Relaxed structures from a DFT study of these cases:
- an O vacancy with added H near the interface of amorphous HfO2 on amorphous In2O3
- an O vacancy near the interface of amorphous HfO2 on amorphous In2O3

They can include metastable forms and reference structures, such as a clean host or a free molecule. Learned potentials proposed many of the starting structures, and made any amorphous part.

A periodic cell (HHf40In52O157, charge +3), relaxed in r2SCAN:
250
Lattice="11 0 0 0 11 0 0 0 26.2338" pbc="T T T"
Hf 7.684 8.115 0.249
O 9.512 7.139 0.273
O 5.764 9.4 0.304
O 10.97 4.571 0.436
Hf 5.699 5.389 0.357
In 1.835 5.645 0.538
O 3.968 6.339 0.47
O 1.01 0.836 0.561
In 9.775 0.222 0.659
O 7.68 0.891 0.745
O 2.697 3.653 0.977
O 2.722 9.716 1.079
In 4.108 8.214 1.316
In 5.692 0.288 1.426
In 0.733 2.889 1.407
O 3.759 1.26 1.598
O 6.631 7.003 1.599
O 8.651 9.364 1.643
O 9.873 1.979 1.915
In 10.789 8.299 1.865
O 1.655 7.256 2.013
In 7.889 2.845 2.067
O 5.6 4.534 2.14
In 2.101 0.157 2.462
O 6.088 1.96 2.668
In 4.194 3.028 2.718
O 1.013 4.762 2.901
O 0.22 10.141 3.044
O 8.21 4.661 3.171
O 1.343 1.955 3.29
O 4.335 7.451 3.324
O 5.651 10.165 3.294
In 7.543 9.225 3.352
In 6.383 5.995 3.467
In 10.146 5.337 3.589
O 10.101 7.451 3.709
In 2.395 6.401 3.759
In 10.282 1.451 3.961
O 8.249 1.97 4.099
O 3.514 4.497 4.164
O 7.205 7.596 4.476
O 2.701 10.549 4.506
In 6.351 0.935 4.606
O 4.344 1.989 4.672
In 1.597 3.586 4.655
O 10.44 3.441 4.838
In 4.279 9.035 4.787
In 0.817 9.546 5
O 7.952 10.435 4.965
O 2.289 8.018 5.217
In 8.196 3.692 5.332
O 6.359 5.059 5.407
O 1.331 5.577 5.559
In 8.982 7.54 5.629
O 10.787 0.457 5.704
O 9.225 5.514 5.662
In 4.792 3.703 5.83
In 3.236 0.842 6.157
O 6.706 2.449 6.211
O 5.136 10.698 6.175
O 1.888 2.544 6.447
O 10.418 8.869 6.468
O 4.648 7.916 6.584
In 9.072 10.552 6.668
In 10.796 4.879 6.907
In 2.653 6.724 6.948
In 6.021 6.347 7.144
O 7.597 7.892 7.188
O 4.187 5.191 7.26
O 4.257 2.319 7.492
In 0.397 1.583 7.563
O 9.812 3.095 7.584
O 1.944 10.88 7.687
In 5.768 9.351 7.822
In 6.077 1.393 7.883
O 7.469 10.783 8.048
O 1.56 4.979 8.137
O 10.104 6.366 8.254
O 10.205 0.082 8.418
In 3.001 3.61 8.52
O 7.326 5.152 8.587
O 1.776 7.696 8.569
In 0.491 9.309 8.588
In 8.339 7.14 9.02
O 4.776 10.955 9.042
O 5.873 7.655 9.072
O 1.593 2.146 9.414
In 8.842 3.592 9.378
O 6.701 2.351 9.64
In 0.712 6.115 9.63
In 2.751 0.321 9.67
O 9.642 8.832 9.652
In 8.7 10.82 9.954
In 6.087 4.431 10.13
O 4.097 4.14 10.179
O 10.461 4.535 10.314
O 1.443 9.946 10.549
O 9.456 1.82 10.633
O 6.835 10.04 10.797
In 5.678 0.801 10.874
In 0.474 2.873 11.089
O 7.96 7.244 11.117
In 5.858 8.022 11.087
O 7.864 4.237 11.289
O 0.556 7.181 11.418
O 3.705 0.968 11.471
O 1.765 4.686 11.564
O 5.754 5.854 11.718
In 9.73 8.254 11.712
In 3.706 5.296 11.946
O 3.784 7.512 11.863
In 2.052 8.624 12.046
O 9.142 10.272 12.069
In 8.383 2.575 12.382
O 6.792 1.232 12.555
O 1.056 1.563 12.743
In 0.153 5.468 12.713
In 7.661 5.794 12.739
O 10.295 3.613 12.924
O 6.042 8.771 13.073
In 10.668 0.01 13.203
In 3.131 2.023 13.171
O 4.502 3.543 13.19
O 9.471 6.797 13.323
O 0.238 8.998 13.336
In 7.363 10.358 13.279
O 3.137 9.06 13.926
O 9.308 1.552 14.011
O 7.298 3.769 14.15
O 1.697 3.764 14.241
O 3.886 5.91 14.192
Hf 4.715 7.84 14.217
O 6.503 6.284 14.468
Hf 0.155 2.598 14.636
O 0.713 6.299 14.57
O 3.683 0.743 14.827
Hf 5.362 4.405 14.784
O 8.691 9.268 14.85
Hf 10.392 7.878 14.981
O 0.489 0.474 15.109
O 7.001 0.545 15.2
In 2.158 10.278 15.258
Hf 2.285 5.344 15.428
Hf 8.044 2.41 15.545
O 9.774 3.726 15.665
O 5.673 8.38 15.862
O 1.115 8.511 15.881
O 3.602 3.83 15.972
Hf 5.094 0.982 16.234
O 5.962 2.796 16.207
O 9.133 6.608 16.15
Hf 7.036 7.029 16.405
O 3.286 7.163 16.446
O 9.2 1.087 16.623
O 0.937 2.373 16.597
Hf 8.179 10.328 16.551
O 5.616 5.516 16.688
H 4.054 6.768 16.899
O 10.163 9.78 17.127
Hf 9.389 4.87 17.264
O 1.593 5.027 17.284
Hf 0.091 0.706 17.449
O 8.015 3.411 17.426
O 6.152 10.723 17.399
O 1.834 10.378 17.509
O 7.813 8.523 17.622
O 3.767 1.25 17.68
Hf 2.539 3.139 17.663
Hf 2.009 8.244 17.672
Hf 6.231 4.17 18.015
O 7.593 5.792 18.2
O 0.295 7.368 18.189
O 4.383 3.584 18.552
O 10.51 4.436 18.811
Hf 9.753 8.7 18.84
O 8.345 10.489 18.829
O 1.486 1.599 18.945
O 10.078 1.515 19.084
Hf 6.477 9.716 19.101
O 2.858 6.6 19.209
O 3.055 9.12 19.24
O 5.759 7.866 19.28
Hf 2.958 0.182 19.377
Hf 1.028 5.768 19.453
O 2.087 3.912 19.615
O 8.921 7.304 19.949
O 4.942 10.734 19.925
O 6.13 4.505 20.081
Hf 0.196 2.886 20.154
O 10.488 9.914 20.206
Hf 7.082 6.448 20.264
Hf 8.867 0.639 20.469
Hf 4.103 3.618 20.544
Hf 3.924 7.678 20.456
O 7.158 1.818 20.607
O 0.444 7.381 20.695
O 3.642 1.689 20.784
O 7.147 10.223 21.062
O 0.225 4.865 21.203
O 1.896 10.752 21.2
O 8.412 5.146 21.25
O 9.533 2.497 21.363
O 5.388 6.726 21.443
Hf 5.629 0.759 21.608
Hf 0.807 9.099 21.731
Hf 7.432 3.516 21.849
O 3.185 4.759 21.896
Hf 9.84 6.532 21.893
O 1.054 2.445 21.979
O 2.727 8.065 21.993
O 7.738 7.566 22.054
O 5.353 2.847 22.156
O 9.295 0.115 22.383
O 9.966 8.525 22.634
O 4.215 10.909 22.736
Hf 2.434 1.049 22.818
Hf 8.015 9.552 22.909
Hf 1.296 4.413 23.026
O 6.396 4.843 23.117
O 0.653 6.439 23.186
Hf 10.184 1.779 23.324
Hf 6.362 6.854 23.397
O 6.745 0.361 23.501
O 8.169 2.821 23.548
Hf 4.394 4.412 23.609
O 6.107 8.881 23.627
O 0.773 0.591 23.837
O 2.954 2.838 23.758
O 1.116 9.034 23.808
O 9.247 6.256 23.916
O 4.458 6.465 23.877
O 10.744 3.641 24.022
Hf 2.55 7.307 23.989
O 2.481 5.205 24.496
Hf 4.968 10.292 24.566
Hf 10.438 7.869 24.705
O 8.543 8.992 24.802
O 3.103 0.46 24.851
O 3.462 8.913 24.923
O 9.303 1.132 25.041
Hf 7.374 1.795 25.129
In 9.391 4.75 25.365
O 6.859 6.567 25.359
O 5.01 3.84 25.453
Hf 1.716 10.144 25.538
O 5.455 1.085 25.607
O 1.24 7.327 25.605
In 3.544 2.244 25.875
O 7.758 3.668 26.229
O 10.841 9.488 26.23

A periodic cell (HHf40In52O157, charge +3), relaxed in HSE06:
250
Lattice="11 0 0 0 11 0 0 0 26.2338" pbc="T T T"
O 7.763 3.732 0.007
Hf 5.735 5.416 0.332
O 9.521 7.257 0.332
Hf 7.689 8.166 0.251
O 5.752 9.442 0.314
O 0.031 4.548 0.381
In 1.865 5.652 0.43
O 3.997 6.36 0.445
In 9.755 0.292 0.638
O 0.981 0.845 0.617
O 7.654 0.979 0.725
O 2.707 3.672 0.976
O 2.714 9.694 1.1
In 4.142 8.229 1.287
In 5.685 0.334 1.432
In 0.741 2.908 1.449
O 3.744 1.283 1.614
O 6.636 7.01 1.564
O 8.592 9.46 1.641
In 10.781 8.29 1.871
O 9.855 2.006 1.956
O 1.597 7.164 1.964
In 7.873 2.861 2.072
O 5.597 4.556 2.118
In 2.081 0.155 2.472
O 6.082 1.981 2.694
In 4.205 3.051 2.714
O 0.941 4.685 2.912
O 0.255 10.059 3.039
O 8.193 4.671 3.183
O 1.295 1.928 3.322
O 4.317 7.478 3.292
In 7.508 9.302 3.347
O 5.621 10.21 3.293
In 6.353 6.025 3.438
In 10.127 5.33 3.61
In 2.38 6.385 3.697
O 10.059 7.419 3.681
In 10.24 1.516 4.016
O 8.215 2.02 4.139
O 3.482 4.506 4.13
O 7.174 7.637 4.407
O 2.675 10.554 4.524
In 6.316 0.965 4.647
In 1.598 3.573 4.644
O 4.325 2.025 4.683
In 4.245 9.045 4.774
O 10.419 3.463 4.927
In 0.795 9.541 4.999
O 7.906 10.473 4.979
O 2.27 8.002 5.149
In 8.095 3.752 5.317
O 6.308 5.088 5.379
O 1.293 5.575 5.505
In 8.92 7.547 5.556
O 10.733 0.447 5.706
O 9.192 5.532 5.687
In 4.762 3.713 5.844
In 3.218 0.858 6.155
O 5.093 10.707 6.163
O 6.663 2.473 6.268
O 1.849 2.526 6.425
O 10.355 8.85 6.415
O 4.618 7.946 6.585
In 9.032 10.534 6.676
In 10.784 4.789 6.824
In 2.62 6.703 6.853
O 7.574 7.872 7.143
O 4.13 5.222 7.182
In 5.96 6.362 7.16
O 4.215 2.335 7.515
In 0.378 1.57 7.577
O 9.874 3.096 7.712
O 1.928 10.891 7.67
In 5.708 9.398 7.821
In 6.045 1.434 7.975
O 1.511 4.961 8.083
O 7.443 10.803 8.066
O 10.179 0.055 8.416
O 1.605 7.657 8.375
In 2.947 3.609 8.549
O 9.848 5.939 8.475
O 7.21 5.182 8.581
In 0.518 9.373 8.562
In 8.231 7.198 9.008
O 5.896 7.736 9.081
O 4.767 10.938 9.068
O 1.573 2.107 9.405
In 9.083 3.982 9.421
In 0.66 6.152 9.515
O 9.702 8.733 9.583
In 2.777 0.336 9.664
O 6.474 2.282 9.805
O 4.084 4.401 10.036
In 8.694 10.848 9.964
In 6.106 4.348 10.136
O 1.558 9.848 10.432
O 10.77 4.516 10.54
O 9.428 1.835 10.631
O 6.821 10.063 10.853
In 5.598 0.785 11.03
O 7.968 7.281 11.111
In 5.83 7.944 11.115
In 0.437 2.619 11.159
O 7.958 4.224 11.245
O 0.724 7.016 11.382
O 3.623 1.065 11.477
In 9.844 8.162 11.62
O 5.816 5.797 11.686
O 2.02 4.105 11.906
O 3.781 7.428 11.898
In 3.772 5.231 11.953
In 2.07 8.597 11.999
O 9.214 10.198 11.975
In 8.376 2.53 12.406
In 0.313 5.258 12.647
O 6.817 1.121 12.695
In 7.695 5.777 12.714
O 0.971 1.405 12.842
O 10.296 3.507 12.98
In 2.974 2.282 13.115
O 5.981 8.691 13.085
In 7.39 10.177 13.077
O 4.627 3.501 13.173
O 9.554 6.663 13.174
O 0.251 8.91 13.179
In 10.517 10.865 13.432
O 3.109 9.128 13.823
O 9.235 1.491 14.062
O 3.936 5.83 14.144
O 7.342 3.697 14.157
Hf 4.553 7.788 14.241
O 1.672 3.708 14.412
O 6.557 6.246 14.448
O 0.817 6.256 14.464
Hf 0.123 2.546 14.713
O 8.942 9.422 14.727
O 3.702 0.857 14.832
Hf 5.429 4.364 14.791
Hf 10.423 7.715 14.815
O 0.499 0.444 15.207
In 2.215 10.343 15.178
Hf 2.379 5.421 15.49
O 7.011 0.527 15.642
Hf 8.047 2.404 15.628
O 9.775 3.753 15.69
O 5.636 8.355 15.782
O 0.859 8.648 15.812
O 3.658 3.863 15.99
O 9.109 6.622 16.068
O 3.107 7.311 16.154
Hf 5.034 0.974 16.264
O 5.986 2.806 16.258
Hf 7.021 7.015 16.366
Hf 8.466 10.371 16.532
O 9.429 1.173 16.582
O 1.009 2.4 16.665
O 5.718 5.473 16.655
H 5.427 9.415 16.716
Hf 9.422 4.904 17.27
O 1.684 5.062 17.338
O 7.691 8.697 17.346
O 2.047 10.388 17.331
O 5.331 10.205 17.378
Hf 0.225 0.724 17.49
O 8.065 3.428 17.483
Hf 1.95 8.229 17.473
O 10.235 9.861 17.519
Hf 2.627 3.166 17.645
O 3.811 1.345 17.766
Hf 6.292 4.222 18.034
O 0.256 7.215 18.063
O 7.696 5.848 18.22
O 4.445 3.669 18.558
O 7.915 10.934 18.59
O 10.567 4.418 18.793
O 1.521 1.512 19.021
O 5.629 7.681 19.033
Hf 9.918 8.551 19.018
O 10.115 1.513 19.087
Hf 6.555 9.517 19.054
O 2.834 6.747 19.178
Hf 2.974 0.12 19.328
Hf 1.118 5.753 19.382
O 2.374 9.149 19.385
O 2.135 3.867 19.607
O 8.135 8.153 19.73
Hf 0.214 2.891 20.138
O 6.126 4.572 20.132
O 4.756 10.098 20.1
Hf 6.982 6.575 20.306
Hf 3.917 8.011 20.305
O 10.372 9.965 20.276
Hf 8.786 0.698 20.358
Hf 4.169 3.571 20.524
O 0.008 7.413 20.513
O 3.904 1.569 20.602
O 7.088 1.878 20.62
O 7.136 10.278 21.024
O 8.485 5.255 21.107
O 0.304 4.874 21.186
O 9.496 2.545 21.312
O 1.867 10.829 21.303
O 5.369 7.088 21.429
Hf 5.638 0.696 21.61
Hf 0.835 9.133 21.672
Hf 7.438 3.6 21.771
O 3.224 4.702 21.879
O 2.635 8.042 21.903
O 1.065 2.443 21.978
Hf 9.885 6.449 22.064
O 7.84 7.491 22.125
O 5.355 2.877 22.194
O 9.239 0.184 22.336
O 10 8.526 22.677
O 4.189 0 22.791
Hf 2.367 1.052 22.905
Hf 8.072 9.577 22.863
Hf 1.355 4.394 22.983
O 6.389 4.984 22.959
O 0.738 6.461 23.072
Hf 10.133 1.814 23.286
Hf 6.286 6.975 23.384
O 6.721 0.44 23.488
O 8.135 2.921 23.523
Hf 4.426 4.424 23.561
O 6.138 8.989 23.58
O 2.953 2.862 23.777
O 4.421 6.483 23.823
O 1.138 9.11 23.768
O 0.712 0.666 23.916
O 10.729 3.688 23.932
Hf 2.538 7.346 23.915
O 9.382 6.267 24.051
O 2.48 5.235 24.475
Hf 4.961 10.343 24.571
Hf 10.439 7.979 24.747
O 8.53 9.048 24.791
O 3.074 0.488 24.917
O 3.474 8.944 24.888
O 9.261 1.217 25.028
Hf 7.333 1.865 25.092
O 6.837 6.644 25.32
O 5.067 3.861 25.405
In 9.438 4.675 25.361
O 5.435 1.122 25.618
O 1.248 7.381 25.551
Hf 1.721 10.145 25.573
In 3.559 2.291 25.878
O 10.828 9.548 26.229

A periodic cell (Hf40In52O158), relaxed in r2SCAN:
250
Lattice="11 0 0 0 11 0 0 0 26.2338" pbc="T T T"
Hf 7.698 8.146 0.227
O 5.814 9.444 0.239
Hf 5.721 5.394 0.304
O 9.514 7.179 0.288
O 0.045 4.555 0.369
O 3.998 6.367 0.427
In 1.875 5.67 0.463
In 9.779 0.271 0.644
O 1.007 0.797 0.618
O 7.663 0.955 0.715
O 2.725 3.676 0.967
O 2.777 9.635 1.111
In 4.287 8.218 1.34
In 5.697 0.319 1.409
In 0.756 2.902 1.439
O 3.748 1.258 1.582
O 6.57 7.062 1.558
O 8.632 9.416 1.608
O 9.862 2.023 1.912
In 10.752 8.297 1.876
O 1.559 7.177 1.982
In 7.866 2.871 2.068
O 5.607 4.533 2.081
In 2.108 0.125 2.471
O 6.075 1.965 2.68
In 4.194 3.03 2.705
O 0.959 4.681 2.887
O 0.21 10.11 3.028
O 8.182 4.69 3.15
O 5.597 10.124 3.206
O 1.319 1.918 3.304
O 4.334 7.389 3.317
In 7.516 9.25 3.321
In 6.321 5.997 3.448
In 10.125 5.33 3.598
In 2.375 6.373 3.702
O 10.016 7.439 3.676
In 10.245 1.461 3.97
O 8.217 2.001 4.106
O 3.501 4.488 4.128
O 7.12 7.62 4.431
O 2.679 10.532 4.49
In 6.319 0.931 4.634
In 1.601 3.558 4.64
O 4.32 1.975 4.661
In 4.255 9.005 4.775
O 10.417 3.44 4.888
O 7.914 10.451 4.941
In 0.787 9.54 5.003
O 2.262 8 5.143
In 8.133 3.703 5.359
O 6.324 5.041 5.383
O 1.281 5.57 5.486
In 8.898 7.556 5.569
O 10.735 0.438 5.699
O 9.186 5.533 5.662
In 4.772 3.665 5.838
In 3.219 0.818 6.149
O 5.098 10.642 6.122
O 6.673 2.422 6.264
O 1.869 2.538 6.438
O 10.366 8.834 6.459
O 4.587 7.883 6.593
In 9.014 10.527 6.674
In 10.772 4.802 6.815
In 2.624 6.695 6.862
O 7.54 7.892 7.143
O 4.113 5.157 7.192
In 5.953 6.312 7.156
In 0.352 1.579 7.549
O 4.223 2.276 7.515
O 9.799 3.093 7.64
O 1.913 10.868 7.634
In 5.701 9.355 7.811
In 6.06 1.413 8.002
O 1.49 4.96 8.072
O 7.429 10.771 8.082
O 10.163 0.075 8.416
O 1.645 7.665 8.415
In 2.938 3.59 8.503
O 9.834 5.959 8.455
In 0.483 9.358 8.52
O 7.213 5.14 8.579
In 8.203 7.198 9.014
O 5.884 7.675 9.081
O 4.751 10.9 9.076
O 1.541 2.107 9.38
In 9.04 3.961 9.398
In 0.646 6.158 9.51
In 2.747 0.324 9.632
O 9.664 8.746 9.58
O 6.482 2.266 9.844
O 4.049 4.372 10.036
In 8.672 10.847 9.96
In 6.079 4.34 10.15
O 1.462 9.89 10.43
O 10.737 4.51 10.528
O 9.402 1.845 10.629
O 6.78 10.046 10.883
In 5.552 0.771 11.043
In 0.418 2.6 11.14
O 7.942 7.292 11.13
In 5.795 7.965 11.111
O 7.939 4.237 11.263
O 0.702 7.015 11.387
O 3.567 1.06 11.472
In 9.823 8.18 11.621
O 5.783 5.802 11.696
O 3.749 7.444 11.824
O 1.988 4.086 11.915
In 3.725 5.258 11.924
In 2.048 8.621 11.957
O 9.176 10.222 11.995
In 8.338 2.53 12.41
In 0.261 5.257 12.617
O 6.756 1.141 12.738
In 7.671 5.789 12.716
O 0.944 1.407 12.857
O 10.262 3.5 12.996
In 2.958 2.292 13.106
O 5.979 8.673 13.107
In 7.353 10.194 13.099
O 4.623 3.514 13.157
O 9.531 6.672 13.192
O 0.235 8.915 13.172
In 10.516 10.873 13.428
O 3.102 9.141 13.776
O 9.202 1.48 14.088
O 3.909 5.853 14.105
O 7.333 3.704 14.169
Hf 4.539 7.811 14.253
O 1.658 3.696 14.434
O 0.788 6.249 14.433
O 6.532 6.253 14.458
O 3.735 0.865 14.742
Hf 0.098 2.566 14.726
O 8.982 9.411 14.743
Hf 5.409 4.386 14.765
Hf 10.403 7.712 14.825
In 2.216 10.372 15.114
O 0.493 0.484 15.234
Hf 2.354 5.476 15.457
Hf 8.031 2.389 15.633
O 7.014 0.454 15.653
O 9.734 3.77 15.691
O 0.889 8.635 15.745
O 5.564 8.36 15.791
O 3.643 3.939 15.964
O 9.073 6.661 16.095
O 3.1 7.311 16.147
Hf 5.049 0.968 16.218
O 5.956 2.797 16.215
Hf 6.929 7.055 16.365
Hf 8.542 10.348 16.519
O 9.402 1.181 16.641
O 0.925 2.459 16.727
O 5.676 5.476 16.661
O 2.099 10.38 17.248
Hf 9.387 4.926 17.276
O 1.617 5.139 17.297
O 7.566 8.778 17.295
Hf 1.93 8.244 17.449
O 10.37 9.829 17.42
Hf 0.263 0.729 17.516
O 3.63 1.467 17.514
O 8.043 3.411 17.486
Hf 2.599 3.246 17.582
O 4.942 10.33 17.694
Hf 6.274 4.209 18.015
O 0.223 7.279 18.074
O 7.658 5.828 18.226
O 5.887 0.364 18.25
O 4.421 3.679 18.523
O 8.363 10.569 18.75
O 10.537 4.436 18.797
O 5.652 7.685 19.025
Hf 9.918 8.691 19.038
Hf 3.181 0.11 19.093
O 1.565 1.386 19.07
O 10.138 1.549 19.093
Hf 6.604 9.513 19.063
O 2.813 6.743 19.178
O 2.457 9.183 19.314
Hf 1.076 5.798 19.369
O 2.113 3.869 19.565
O 8.178 8.069 19.69
Hf 0.264 2.884 20.131
O 6.125 4.526 20.115
Hf 6.994 6.542 20.278
Hf 3.937 8.005 20.307
O 4.77 10.001 20.267
O 10.486 10.021 20.337
Hf 8.883 0.666 20.415
O 4.019 1.538 20.429
Hf 4.174 3.549 20.488
O 0.012 7.434 20.512
O 7.157 1.828 20.614
O 7.186 10.248 21.024
O 8.496 5.226 21.089
O 0.32 4.891 21.187
O 9.552 2.557 21.337
O 5.376 7.023 21.413
O 1.903 10.782 21.424
Hf 5.638 0.644 21.523
Hf 7.465 3.563 21.747
Hf 0.877 9.13 21.713
O 3.222 4.668 21.862
O 2.66 7.998 21.907
O 1.108 2.446 21.981
Hf 9.884 6.458 22.029
O 7.85 7.483 22.093
O 5.353 2.848 22.151
O 9.274 0.179 22.384
O 10.002 8.536 22.681
O 4.237 0.101 22.811
Hf 2.348 1.023 22.945
O 6.415 4.943 22.945
Hf 8.069 9.581 22.878
Hf 1.356 4.403 22.988
O 0.719 6.477 23.102
Hf 10.152 1.831 23.315
Hf 6.321 6.937 23.362
O 6.782 0.379 23.508
O 8.135 2.896 23.508
Hf 4.444 4.392 23.528
O 6.126 8.949 23.54
O 2.966 2.853 23.795
O 4.452 6.45 23.811
O 1.159 9.102 23.786
O 10.732 3.712 23.941
Hf 2.576 7.329 23.921
O 0.699 0.681 23.97
O 9.349 6.269 24.007
O 2.49 5.235 24.468
Hf 4.993 10.338 24.55
Hf 10.46 7.952 24.72
O 8.537 9.033 24.791
O 3.077 0.434 24.935
O 3.52 8.917 24.852
O 9.28 1.232 25.048
Hf 7.344 1.848 25.084
O 6.861 6.607 25.308
O 5.069 3.852 25.382
In 9.421 4.734 25.394
O 5.441 1.13 25.591
O 1.281 7.398 25.558
Hf 1.759 10.072 25.614
In 3.554 2.272 25.865
O 7.744 3.734 26.22
O 10.832 9.509 26.213
